Relaxed structures: P63/mmc Ti3SiC2(0001) on P21/c La2SiO5(010)

15 cells of Ti3SiC2(0001) on 2 of La2SiO5(010), with [11-20] along [100]; the film is strained by +1.2% and −0.2% in the plane and −0.3% along its normal. The learned potential PET-MAD placed the film on the substrate, for up to three pairs of terminations. DFT then relaxed up to 6 Å on each side of the interface, with the rest of the substrate held and the rest of the film rigid, and the same atoms of each slab alone.

The interface (60 C, 40 La, 100 O, 50 Si and 90 Ti atoms), relaxed in r2SCAN+rVV10:
340
Lattice="-2.962 8.7938 0 -14.0234 0 0 0 0 50.4" pbc="T T F"
O -14.304 3.738 7.409
O -7.292 3.738 7.409
O -14.206 1.078 8.196
O -7.194 1.078 8.196
O -12.997 7.808 8.205
O -5.986 7.808 8.205
La -15.125 8.633 8.253
La -8.114 8.633 8.253
La -13.105 5.48 8.456
La -6.093 5.48 8.456
Si -14.403 2.646 8.563
Si -7.391 2.646 8.563
O -15.271 6.298 8.641
O -8.259 6.298 8.641
O -10.758 5.423 8.993
O -3.746 5.423 8.993
O -8.732 2.623 9.562
O -1.72 2.623 9.562
O -13.217 3.132 9.621
O -6.206 3.132 9.621
Si -9.469 6.111 9.711
Si -2.457 6.111 9.711
La -8.865 0.142 9.888
La -1.853 0.142 9.888
O -11.228 0.94 10.01
O -4.216 0.94 10.01
O -9.674 7.703 10.123
O -2.663 7.703 10.123
La -10.927 3.392 10.402
La -3.915 3.392 10.402
O -9.116 5.214 11.011
O -2.104 5.214 11.011
O -12.694 5.254 11.047
O -5.683 5.254 11.047
La -14.498 3.397 11.768
La -7.487 3.397 11.768
O -7.677 0.999 11.93
O -0.666 0.999 11.93
O -13.076 7.767 11.905
O -6.064 7.767 11.905
La -12.448 0.075 11.953
La -5.437 0.075 11.953
Si -12.902 6.204 12.326
Si -5.89 6.204 12.326
O -12.306 2.571 12.381
O -5.294 2.571 12.381
O -9.832 3.191 12.645
O -2.82 3.191 12.645
O -14.154 5.59 13.185
O -7.142 5.59 13.185
O -11.675 6.218 13.435
O -4.664 6.218 13.435
Si -11.109 2.626 13.489
Si -4.097 2.626 13.489
La -11.579 8.693 13.839
La -4.567 8.693 13.839
O -10.912 1.05 13.898
O -3.9 1.05 13.898
O -16.326 7.8 13.853
O -9.314 7.8 13.853
La -9.478 5.372 14.059
La -2.466 5.372 14.059
O -14.853 3.582 14.799
O -11.347 3.582 14.76
O -7.841 3.582 14.799
O -4.335 3.582 14.76
La -12.984 5.372 15.5
La -5.972 5.372 15.5
O -7.406 1.05 15.661
O -0.394 1.05 15.661
O -12.82 7.8 15.706
O -5.808 7.8 15.706
La -15.085 8.693 15.72
La -8.073 8.693 15.72
Si -14.614 2.626 16.07
Si -7.603 2.626 16.07
O -15.181 6.218 16.124
O -8.17 6.218 16.124
O -10.648 5.59 16.374
O -3.637 5.59 16.374
O -13.349 3.204 16.936
O -6.337 3.204 16.936
O -8.816 2.575 17.185
O -1.804 2.575 17.185
Si -9.383 6.167 17.24
Si -2.371 6.167 17.24
La -8.912 0.101 17.59
La -1.9 0.101 17.59
O -11.177 0.994 17.603
O -4.165 0.994 17.603
O -16.591 7.744 17.648
O -9.579 7.744 17.648
La -11.013 3.422 17.809
La -4.002 3.422 17.809
O -12.65 5.212 18.55
O -9.144 5.212 18.511
O -5.638 5.212 18.55
O -2.132 5.212 18.511
La -14.519 3.422 19.251
La -7.508 3.422 19.251
O -13.085 7.744 19.412
O -6.074 7.744 19.412
La -12.418 0.101 19.471
La -5.406 0.101 19.471
O -7.671 0.994 19.457
O -0.659 0.994 19.457
Si -12.888 6.167 19.821
Si -5.877 6.167 19.821
O -12.322 2.575 19.875
O -5.31 2.575 19.875
O -9.843 3.204 20.125
O -2.831 3.204 20.125
O -14.123 5.471 20.722
O -7.113 5.495 20.695
O -4.643 6.245 20.902
O -11.67 6.281 20.901
Si -11.118 2.671 20.997
Si -4.1 2.663 20.983
O -9.317 7.883 21.333
La -4.585 8.713 21.33
O -16.306 7.848 21.41
La -11.636 8.737 21.351
O -10.978 1.121 21.483
O -3.913 1.121 21.479
La -9.53 5.483 21.486
La -2.505 5.486 21.605
O -4.292 3.713 22.185
O -11.288 3.773 22.16
O -8.149 3.629 22.919
O -13.079 7.661 23.037
O -5.976 7.69 23.008
O -7.349 1.052 23.094
La -6.105 5.286 23.059
La -13.096 5.314 23.152
O -0.513 0.884 23.265
O -1.274 3.489 23.28
La -8.109 8.749 23.312
O -8.304 6.389 23.427
La -15.09 8.787 23.455
O -15.331 6.316 23.697
O -10.788 5.914 23.835
Si -7.437 2.506 23.855
O -3.74 5.716 23.929
Si -14.42 2.346 24.042
O -12.854 2.698 23.995
O -5.926 2.972 24.2
La -3.56 3.003 24.639
La -10.545 3.184 24.65
Si -9.399 6.249 24.642
Si -2.418 6.009 24.843
La -11.771 8.511 24.79
La -4.837 8.317 24.858
O -8.313 2.166 25.212
O -9.43 7.752 25.316
O -8.926 4.986 25.506
O -3.849 0.742 25.598
O -1.009 1.988 25.569
O -2.642 7.344 25.816
O -11.35 0.968 25.945
O -2.022 4.793 25.874
Ti -8.284 2.157 27.332
Ti -14.29 3.374 27.344
Ti -13.161 0.422 27.354
Ti -2.287 1.103 27.402
Ti -5.105 1.647 27.375
Ti -6.129 4.589 27.39
Ti -9.287 5.043 27.42
Ti -12.234 5.7 27.412
Ti -15.261 6.272 27.429
Ti -7.13 7.53 27.384
Ti -10.241 7.993 27.417
Ti -13.25 8.669 27.425
Ti -11.26 2.712 27.471
Ti -3.246 4.041 27.497
Ti -4.219 6.91 27.489
C -6.881 1.013 28.323
C -12.96 2.181 28.411
C -1.896 2.821 28.449
C -7.878 3.933 28.379
C -13.91 5.112 28.427
C -8.857 6.863 28.382
C -3.867 8.688 28.404
C -3.908 0.457 28.496
C -9.905 1.595 28.493
C -4.917 3.378 28.49
C -10.937 4.518 28.496
C -2.88 5.756 28.526
C -5.906 6.316 28.481
C -11.895 7.445 28.488
C -14.911 8.061 28.456
Ti -0.571 1.613 29.735
Ti -6.57 2.783 29.731
Ti -7.562 5.713 29.738
Ti -8.543 8.65 29.741
Ti -8.582 0.425 29.764
Ti -11.599 1.016 29.784
Ti -3.574 2.216 29.784
Ti -9.576 3.355 29.773
Ti -12.594 3.948 29.758
Ti -1.548 4.546 29.779
Ti -4.571 5.145 29.799
Ti -10.569 6.287 29.772
Ti -13.564 6.887 29.762
Ti -2.544 7.5 29.773
Ti -5.543 8.087 29.777
C -13.266 0.448 31.029
C -2.24 1.034 31.026
C -5.25 1.612 31.021
C -8.24 2.194 31.01
C -11.251 2.781 31.032
C -14.252 3.368 31.028
C -3.23 3.965 31.041
C -6.24 4.541 31.026
C -9.233 5.128 31.015
C -12.24 5.711 31.032
C -15.238 6.309 31.034
C -4.218 6.898 31.037
C -7.223 7.478 31.017
C -10.214 8.057 31.017
C -13.223 8.644 31.028
Ti -3.918 0.44 32.125
Ti -6.92 1.026 32.125
Ti -9.922 1.613 32.125
Ti -12.924 2.199 32.125
Ti -1.903 2.785 32.125
Ti -4.905 3.371 32.125
Ti -7.907 3.957 32.125
Ti -10.91 4.544 32.125
Ti -13.912 5.13 32.125
Ti -2.89 5.716 32.125
Ti -5.893 6.302 32.125
Ti -8.895 6.889 32.125
Ti -11.897 7.475 32.125
Ti -14.899 8.061 32.125
Ti -3.878 8.648 32.125
Si -8.594 0.433 34.143
Si -11.596 1.02 34.143
Si -0.575 1.606 34.143
Si -3.577 2.192 34.143
Si -6.579 2.778 34.143
Si -9.581 3.365 34.143
Si -12.583 3.951 34.143
Si -1.562 4.537 34.143
Si -4.564 5.123 34.143
Si -7.566 5.71 34.143
Si -10.568 6.296 34.143
Si -13.571 6.882 34.143
Si -2.549 7.468 34.143
Si -5.551 8.055 34.143
Si -8.554 8.641 34.143
Ti -3.918 0.443 36.161
Ti -6.92 1.029 36.161
Ti -9.922 1.615 36.161
Ti -12.924 2.202 36.161
Ti -1.903 2.788 36.161
Ti -4.905 3.374 36.161
Ti -7.907 3.961 36.161
Ti -10.91 4.547 36.161
Ti -13.912 5.133 36.161
Ti -2.89 5.719 36.161
Ti -5.893 6.306 36.161
Ti -8.895 6.892 36.161
Ti -11.897 7.478 36.161
Ti -14.899 8.064 36.161
Ti -3.878 8.65 36.161
C -13.266 0.445 37.264
C -2.245 1.031 37.264
C -5.247 1.617 37.264
C -8.249 2.203 37.264
C -11.251 2.79 37.264
C -14.253 3.376 37.264
C -3.232 3.962 37.264
C -6.234 4.548 37.264
C -9.236 5.135 37.264
C -12.239 5.721 37.264
C -15.241 6.307 37.264
C -4.22 6.893 37.264
C -7.222 7.48 37.264
C -10.224 8.066 37.264
C -13.226 8.652 37.264
Ti -8.591 0.446 38.548
Ti -11.593 1.032 38.548
Ti -0.572 1.618 38.548
Ti -3.574 2.205 38.548
Ti -6.576 2.791 38.548
Ti -9.578 3.377 38.548
Ti -12.58 3.963 38.548
Ti -1.559 4.55 38.548
Ti -4.561 5.136 38.548
Ti -7.564 5.722 38.548
Ti -10.566 6.309 38.548
Ti -13.568 6.895 38.548
Ti -2.547 7.481 38.548
Ti -5.549 8.067 38.548
Ti -8.551 8.654 38.548
C -3.916 0.446 39.821
C -6.918 1.032 39.821
C -9.92 1.618 39.821
C -12.922 2.204 39.821
C -1.901 2.791 39.821
C -4.903 3.377 39.821
C -7.905 3.963 39.821
C -10.907 4.55 39.821
C -13.91 5.136 39.821
C -2.888 5.722 39.821
C -5.891 6.308 39.821
C -8.893 6.894 39.821
C -11.895 7.481 39.821
C -14.897 8.067 39.821
C -3.876 8.653 39.821
Ti -13.264 0.449 40.931
Ti -2.242 1.035 40.931
Ti -5.245 1.621 40.931
Ti -8.247 2.208 40.931
Ti -11.249 2.794 40.931
Ti -14.251 3.38 40.931
Ti -3.23 3.966 40.931
Ti -6.232 4.553 40.931
Ti -9.234 5.139 40.931
Ti -12.236 5.725 40.931
Ti -15.238 6.311 40.931
Ti -4.217 6.898 40.931
Ti -7.219 7.484 40.931
Ti -10.221 8.07 40.931
Ti -13.223 8.656 40.931
Si -8.584 0.459 43.083
Si -11.586 1.045 43.083
Si -0.565 1.631 43.083
Si -3.567 2.218 43.083
Si -6.569 2.804 43.083
Si -9.572 3.39 43.083
Si -12.574 3.976 43.083
Si -1.553 4.563 43.083
Si -4.555 5.149 43.083
Si -7.557 5.735 43.083
Si -10.559 6.321 43.083
Si -13.561 6.908 43.083
Si -2.54 7.494 43.083
Si -5.542 8.08 43.083
Si -8.544 8.666 43.083

The strained slab of P63/mmc Ti3SiC2(0001) alone (60 C, 30 Si and 90 Ti atoms), relaxed in r2SCAN+rVV10:
180
Lattice="-2.962 8.7938 0 -14.0234 0 0 0 0 28.8" pbc="T T F"
Ti -13.329 0.436 6.567
Ti -2.308 1.022 6.565
Ti -5.31 1.609 6.565
Ti -8.312 2.195 6.565
Ti -11.314 2.782 6.566
Ti -14.316 3.368 6.566
Ti -3.295 3.953 6.567
Ti -6.298 4.54 6.566
Ti -9.299 5.127 6.565
Ti -12.301 5.713 6.566
Ti -15.303 6.299 6.567
Ti -4.283 6.885 6.566
Ti -7.285 7.472 6.565
Ti -10.286 8.058 6.565
Ti -13.288 8.644 6.566
C -3.983 0.433 7.591
C -6.985 1.02 7.591
C -9.987 1.606 7.591
C -12.989 2.193 7.59
C -1.968 2.777 7.59
C -4.971 3.364 7.59
C -7.973 3.951 7.591
C -10.974 4.537 7.591
C -13.976 5.123 7.591
C -2.956 5.71 7.589
C -5.958 6.296 7.591
C -8.96 6.882 7.591
C -11.961 7.468 7.59
C -14.964 8.055 7.59
C -3.944 8.641 7.591
Ti -8.657 0.435 8.918
Ti -11.659 1.021 8.918
Ti -0.638 1.608 8.918
Ti -3.64 2.194 8.918
Ti -6.642 2.78 8.918
Ti -9.644 3.366 8.919
Ti -12.646 3.952 8.918
Ti -1.625 4.539 8.918
Ti -4.627 5.125 8.918
Ti -7.629 5.711 8.918
Ti -10.631 6.298 8.918
Ti -13.633 6.884 8.918
Ti -2.612 7.47 8.918
Ti -5.615 8.056 8.918
Ti -8.617 8.642 8.918
C -13.331 0.435 10.181
C -2.31 1.022 10.181
C -5.312 1.608 10.181
C -8.314 2.194 10.181
C -11.316 2.78 10.181
C -14.318 3.367 10.181
C -3.297 3.953 10.181
C -6.299 4.539 10.181
C -9.301 5.125 10.181
C -12.303 5.712 10.181
C -15.305 6.298 10.181
C -4.284 6.884 10.181
C -7.286 7.471 10.181
C -10.289 8.057 10.181
C -13.291 8.643 10.181
Ti -3.983 0.434 11.276
Ti -6.985 1.021 11.276
Ti -9.987 1.607 11.276
Ti -12.989 2.193 11.276
Ti -1.968 2.78 11.276
Ti -4.97 3.366 11.276
Ti -7.972 3.952 11.276
Ti -10.974 4.538 11.276
Ti -13.976 5.125 11.276
Ti -2.955 5.711 11.276
Ti -5.957 6.297 11.276
Ti -8.959 6.883 11.276
Ti -11.962 7.469 11.276
Ti -14.964 8.056 11.276
Ti -3.942 8.642 11.276
Si -8.658 0.428 13.294
Si -11.661 1.014 13.294
Si -0.639 1.601 13.294
Si -3.641 2.187 13.294
Si -6.644 2.773 13.294
Si -9.646 3.359 13.294
Si -12.648 3.945 13.294
Si -1.627 4.532 13.294
Si -4.629 5.118 13.294
Si -7.631 5.704 13.294
Si -10.633 6.29 13.294
Si -13.635 6.877 13.294
Si -2.614 7.463 13.294
Si -5.616 8.049 13.294
Si -8.618 8.636 13.294
Ti -3.983 0.437 15.312
Ti -6.985 1.024 15.312
Ti -9.987 1.61 15.312
Ti -12.989 2.196 15.312
Ti -1.968 2.782 15.312
Ti -4.97 3.369 15.312
Ti -7.972 3.955 15.312
Ti -10.974 4.541 15.312
Ti -13.976 5.127 15.312
Ti -2.955 5.714 15.312
Ti -5.957 6.3 15.312
Ti -8.96 6.886 15.312
Ti -11.962 7.473 15.312
Ti -14.964 8.059 15.312
Ti -3.942 8.645 15.312
C -13.331 0.439 16.416
C -2.31 1.025 16.416
C -5.312 1.612 16.416
C -8.314 2.198 16.416
C -11.316 2.784 16.416
C -14.318 3.37 16.416
C -3.297 3.957 16.416
C -6.299 4.543 16.416
C -9.301 5.129 16.416
C -12.303 5.715 16.416
C -15.306 6.302 16.416
C -4.284 6.888 16.416
C -7.286 7.474 16.416
C -10.289 8.06 16.416
C -13.291 8.647 16.416
Ti -8.656 0.44 17.699
Ti -11.658 1.027 17.699
Ti -0.637 1.613 17.699
Ti -3.639 2.199 17.699
Ti -6.641 2.785 17.699
Ti -9.643 3.372 17.699
Ti -12.645 3.958 17.699
Ti -1.624 4.544 17.699
Ti -4.626 5.131 17.699
Ti -7.628 5.717 17.699
Ti -10.63 6.303 17.699
Ti -13.632 6.889 17.699
Ti -2.611 7.476 17.699
Ti -5.613 8.062 17.699
Ti -8.616 8.648 17.699
C -3.98 0.44 18.972
C -6.983 1.026 18.972
C -9.985 1.613 18.972
C -12.987 2.199 18.972
C -1.966 2.785 18.972
C -4.968 3.372 18.972
C -7.97 3.958 18.972
C -10.972 4.544 18.972
C -13.974 5.13 18.972
C -2.953 5.716 18.972
C -5.955 6.303 18.972
C -8.957 6.889 18.972
C -11.959 7.475 18.972
C -14.962 8.062 18.972
C -3.94 8.648 18.972
Ti -13.328 0.443 20.082
Ti -2.307 1.03 20.082
Ti -5.309 1.616 20.082
Ti -8.311 2.202 20.082
Ti -11.313 2.788 20.082
Ti -14.316 3.375 20.082
Ti -3.294 3.961 20.082
Ti -6.297 4.547 20.082
Ti -9.299 5.133 20.082
Ti -12.301 5.72 20.082
Ti -15.303 6.306 20.082
Ti -4.282 6.892 20.082
Ti -7.284 7.478 20.082
Ti -10.286 8.065 20.082
Ti -13.288 8.651 20.082
Si -8.649 0.453 22.234
Si -11.651 1.04 22.234
Si -0.63 1.626 22.234
Si -3.632 2.212 22.234
Si -6.634 2.798 22.234
Si -9.636 3.385 22.234
Si -12.639 3.971 22.234
Si -1.617 4.557 22.234
Si -4.619 5.143 22.234
Si -7.622 5.73 22.234
Si -10.624 6.316 22.234
Si -13.626 6.902 22.234
Si -2.605 7.488 22.234
Si -5.607 8.075 22.234
Si -8.609 8.661 22.234

The interface (60 C, 40 La, 100 O, 50 Si and 90 Ti atoms), relaxed in r2SCAN+rVV10:
340
Lattice="-2.962 8.7938 0 -14.0234 0 0 0 0 50.4" pbc="T T F"
O -14.304 3.738 7.162
O -7.292 3.738 7.162
O -14.206 1.078 7.949
O -7.194 1.078 7.949
O -12.997 7.808 7.958
O -5.986 7.808 7.958
La -15.125 8.633 8.006
La -8.114 8.633 8.006
La -13.105 5.48 8.209
La -6.093 5.48 8.209
Si -14.403 2.646 8.316
Si -7.391 2.646 8.316
O -15.271 6.298 8.394
O -8.259 6.298 8.394
O -10.758 5.423 8.746
O -3.746 5.423 8.746
O -8.732 2.623 9.315
O -1.72 2.623 9.315
O -13.217 3.132 9.374
O -6.206 3.132 9.374
Si -9.469 6.111 9.464
Si -2.457 6.111 9.464
La -8.865 0.142 9.641
La -1.853 0.142 9.641
O -11.228 0.94 9.763
O -4.216 0.94 9.763
O -9.674 7.703 9.876
O -2.663 7.703 9.876
La -10.927 3.392 10.155
La -3.915 3.392 10.155
O -9.116 5.214 10.764
O -2.104 5.214 10.764
O -12.694 5.254 10.8
O -5.683 5.254 10.8
La -14.498 3.397 11.521
La -7.487 3.397 11.521
La -12.448 0.075 11.706
La -5.437 0.075 11.706
O -7.677 0.999 11.683
O -0.666 0.999 11.683
O -13.076 7.767 11.658
O -6.064 7.767 11.658
O -12.306 2.571 12.134
O -5.294 2.571 12.134
Si -12.902 6.204 12.079
Si -5.89 6.204 12.079
O -9.832 3.191 12.398
O -2.82 3.191 12.398
O -14.154 5.59 12.938
O -7.142 5.59 12.938
Si -11.109 2.626 13.242
Si -4.097 2.626 13.242
O -11.675 6.218 13.188
O -4.664 6.218 13.188
O -16.326 7.8 13.606
O -9.314 7.8 13.606
La -11.579 8.693 13.592
La -4.567 8.693 13.592
O -10.912 1.05 13.651
O -3.9 1.05 13.651
La -9.478 5.372 13.812
La -2.466 5.372 13.812
O -11.347 3.582 14.513
O -4.335 3.582 14.513
O -14.853 3.582 14.552
O -7.841 3.582 14.552
La -12.984 5.372 15.253
La -5.972 5.372 15.253
O -7.406 1.05 15.414
O -0.394 1.05 15.414
O -12.82 7.8 15.46
O -5.808 7.8 15.46
La -15.085 8.693 15.473
La -8.073 8.693 15.473
Si -14.614 2.626 15.823
Si -7.603 2.626 15.823
O -15.181 6.218 15.877
O -8.17 6.218 15.877
O -10.648 5.59 16.127
O -3.637 5.59 16.127
O -13.349 3.204 16.689
O -6.337 3.204 16.689
O -8.816 2.575 16.939
O -1.804 2.575 16.939
Si -9.383 6.167 16.993
Si -2.371 6.167 16.993
La -8.912 0.101 17.343
La -1.9 0.101 17.343
O -11.177 0.994 17.356
O -4.165 0.994 17.356
O -16.591 7.744 17.401
O -9.579 7.744 17.401
La -11.013 3.422 17.563
La -4.002 3.422 17.563
O -12.65 5.212 18.303
O -9.144 5.212 18.264
O -5.638 5.212 18.303
O -2.132 5.212 18.264
La -14.519 3.422 19.004
La -7.508 3.422 19.004
La -12.418 0.101 19.224
La -5.406 0.101 19.224
O -7.671 0.994 19.21
O -0.659 0.994 19.21
O -13.085 7.744 19.165
O -6.074 7.744 19.165
O -12.322 2.575 19.628
O -5.31 2.575 19.628
Si -12.888 6.167 19.574
Si -5.877 6.167 19.574
O -9.843 3.204 19.878
O -2.831 3.204 19.878
O -14.174 5.614 20.416
O -7.159 5.613 20.425
Si -11.1 2.606 20.738
Si -4.091 2.61 20.743
O -11.686 6.202 20.691
O -4.676 6.214 20.693
O -10.914 1.036 21.149
O -16.354 7.786 21.103
O -9.329 7.757 21.117
La -11.57 8.704 21.098
La -4.568 8.718 21.122
O -3.917 1.042 21.172
La -9.495 5.348 21.318
La -2.481 5.371 21.299
O -14.856 3.624 22.01
O -11.3 3.566 22.016
O -7.845 3.586 21.975
O -4.284 3.591 22.007
La -13.05 5.376 22.664
La -6.021 5.378 22.669
O -14.386 1.129 22.896
O -7.355 1.103 22.904
O -12.79 7.781 22.99
O -5.77 7.771 23.036
La -15.141 8.691 23.047
La -8.116 8.617 23.079
Si -14.588 2.708 23.322
Si -7.57 2.694 23.3
O -15.269 6.193 23.425
O -8.248 6.097 23.535
O -10.762 5.504 23.736
O -3.727 5.504 23.785
O -6.268 3.36 24.023
O -13.274 3.353 24.054
O -8.808 2.601 24.354
O -1.805 2.612 24.369
Si -9.535 6.204 24.543
Si -2.488 6.285 24.489
O -11.049 1.021 24.672
O -4.05 1.002 24.654
O -2.757 7.846 24.721
La -8.889 0.163 24.754
La -11.018 3.23 24.79
La -4.034 3.2 24.762
O -9.748 7.771 24.799
La -1.889 0.182 24.852
O -2.122 5.566 25.909
O -9.455 5.339 25.97
Si -2.219 5.21 27.5
Si -8.808 5.674 27.486
Si -12.784 6.512 27.453
Si -5.998 2.392 27.566
Si -5.167 6.677 27.619
Si -12.45 2.948 27.67
Si -7.447 7.622 27.721
Si -13.181 0.672 27.792
Si -9.021 1.214 27.774
Si -2.361 1.516 27.766
Si -14.804 3.329 27.817
Si -6.607 4.743 27.806
Si -10.852 7.878 27.83
Si -13.902 8.572 27.804
Si -3.837 3.452 27.931
Ti -4.43 0.568 29.761
Ti -7.454 1.11 29.817
Ti -10.541 1.682 29.817
Ti -8.412 4.087 29.762
Ti -11.495 4.648 29.762
Ti -14.482 5.218 29.787
Ti -3.486 5.765 29.789
Ti -9.412 7.011 29.781
Ti -4.407 8.73 29.771
Ti -13.513 2.29 29.915
Ti -5.468 3.49 29.919
Ti -6.438 6.39 29.899
Ti -12.462 7.632 29.87
Ti -15.435 8.17 29.897
Ti -2.414 2.865 29.964
C -10.15 3.484 30.809
C -7.157 2.882 30.917
C -13.131 4.082 30.905
C -2.106 4.661 30.928
C -8.13 5.798 30.918
C -11.114 6.394 30.877
C -14.128 6.968 30.926
C -3.112 7.545 30.87
C -6.095 8.18 30.893
C -9.079 8.756 30.877
C -9.147 0.569 30.951
C -12.157 1.111 30.974
C -1.121 1.662 30.982
C -4.127 2.28 30.958
C -5.11 5.231 30.97
Ti -13.827 0.523 32.229
Ti -2.8 1.103 32.216
Ti -5.801 1.699 32.205
Ti -8.812 2.302 32.183
Ti -11.803 2.894 32.204
Ti -14.798 3.484 32.239
Ti -3.786 4.066 32.234
Ti -6.803 4.642 32.23
Ti -9.796 5.232 32.17
Ti -12.788 5.816 32.191
Ti -15.797 6.39 32.198
Ti -4.769 6.988 32.205
Ti -7.777 7.581 32.202
Ti -10.769 8.165 32.203
Ti -13.777 8.753 32.23
C -4.472 0.539 33.479
C -7.474 1.125 33.479
C -10.476 1.711 33.479
C -13.478 2.297 33.479
C -2.457 2.884 33.479
C -5.459 3.47 33.479
C -8.461 4.056 33.479
C -11.463 4.643 33.479
C -14.465 5.229 33.479
C -3.444 5.815 33.479
C -6.446 6.401 33.479
C -9.448 6.987 33.479
C -12.45 7.574 33.479
C -15.453 8.16 33.479
C -4.431 8.746 33.479
Ti -9.147 0.537 34.583
Ti -12.149 1.124 34.583
Ti -1.127 1.71 34.583
Ti -4.13 2.296 34.583
Ti -7.132 2.882 34.583
Ti -10.134 3.469 34.583
Ti -13.136 4.055 34.583
Ti -2.115 4.641 34.583
Ti -5.117 5.227 34.583
Ti -8.119 5.814 34.583
Ti -11.121 6.4 34.583
Ti -14.123 6.986 34.583
Ti -3.102 7.572 34.583
Ti -6.104 8.159 34.583
Ti -9.107 8.745 34.583
Si -13.823 0.532 36.601
Si -2.802 1.118 36.601
Si -5.804 1.704 36.601
Si -8.806 2.291 36.601
Si -11.808 2.877 36.601
Si -14.811 3.463 36.601
Si -3.789 4.05 36.601
Si -6.792 4.636 36.601
Si -9.794 5.222 36.601
Si -12.796 5.808 36.601
Si -15.798 6.394 36.601
Si -4.777 6.981 36.601
Si -7.779 7.567 36.601
Si -10.781 8.153 36.601
Si -13.783 8.739 36.601
Ti -9.146 0.54 38.618
Ti -12.149 1.126 38.618
Ti -1.127 1.712 38.618
Ti -4.13 2.299 38.618
Ti -7.132 2.885 38.618
Ti -10.134 3.471 38.618
Ti -13.136 4.058 38.618
Ti -2.115 4.644 38.618
Ti -5.117 5.23 38.618
Ti -8.119 5.816 38.618
Ti -11.121 6.403 38.618
Ti -14.123 6.989 38.618
Ti -3.102 7.575 38.618
Ti -6.104 8.161 38.618
Ti -9.106 8.748 38.618
C -4.472 0.543 39.711
C -7.474 1.129 39.711
C -10.476 1.716 39.711
C -13.478 2.302 39.711
C -2.457 2.888 39.711
C -5.459 3.474 39.711
C -8.461 4.061 39.711
C -11.463 4.647 39.711
C -14.466 5.233 39.711
C -3.444 5.819 39.711
C -6.447 6.406 39.711
C -9.449 6.992 39.711
C -12.451 7.578 39.711
C -15.453 8.164 39.711
C -4.432 8.751 39.711
Ti -13.818 0.543 40.984
Ti -2.796 1.129 40.984
Ti -5.799 1.715 40.984
Ti -8.801 2.302 40.984
Ti -11.803 2.888 40.984
Ti -14.805 3.474 40.984
Ti -3.784 4.06 40.984
Ti -6.786 4.647 40.984
Ti -9.788 5.233 40.984
Ti -12.79 5.819 40.984
Ti -15.792 6.405 40.984
Ti -4.771 6.992 40.984
Ti -7.773 7.578 40.984
Ti -10.775 8.164 40.984
Ti -13.778 8.75 40.984
C -9.145 0.546 42.296
C -12.147 1.132 42.296
C -1.125 1.718 42.296
C -4.128 2.305 42.296
C -7.13 2.891 42.296
C -10.132 3.477 42.296
C -13.134 4.063 42.296
C -2.113 4.65 42.296
C -5.115 5.236 42.296
C -8.117 5.822 42.296
C -11.119 6.408 42.296
C -14.121 6.995 42.296
C -3.1 7.581 42.296
C -6.102 8.167 42.296
C -9.104 8.753 42.296
Ti -4.468 0.548 43.324
Ti -7.47 1.135 43.324
Ti -10.473 1.721 43.324
Ti -13.475 2.307 43.324
Ti -2.454 2.893 43.324
Ti -5.456 3.48 43.324
Ti -8.458 4.066 43.324
Ti -11.46 4.652 43.324
Ti -14.462 5.239 43.324
Ti -3.441 5.825 43.324
Ti -6.443 6.411 43.324
Ti -9.445 6.997 43.324
Ti -12.447 7.584 43.324
Ti -15.449 8.17 43.324
Ti -4.428 8.756 43.324
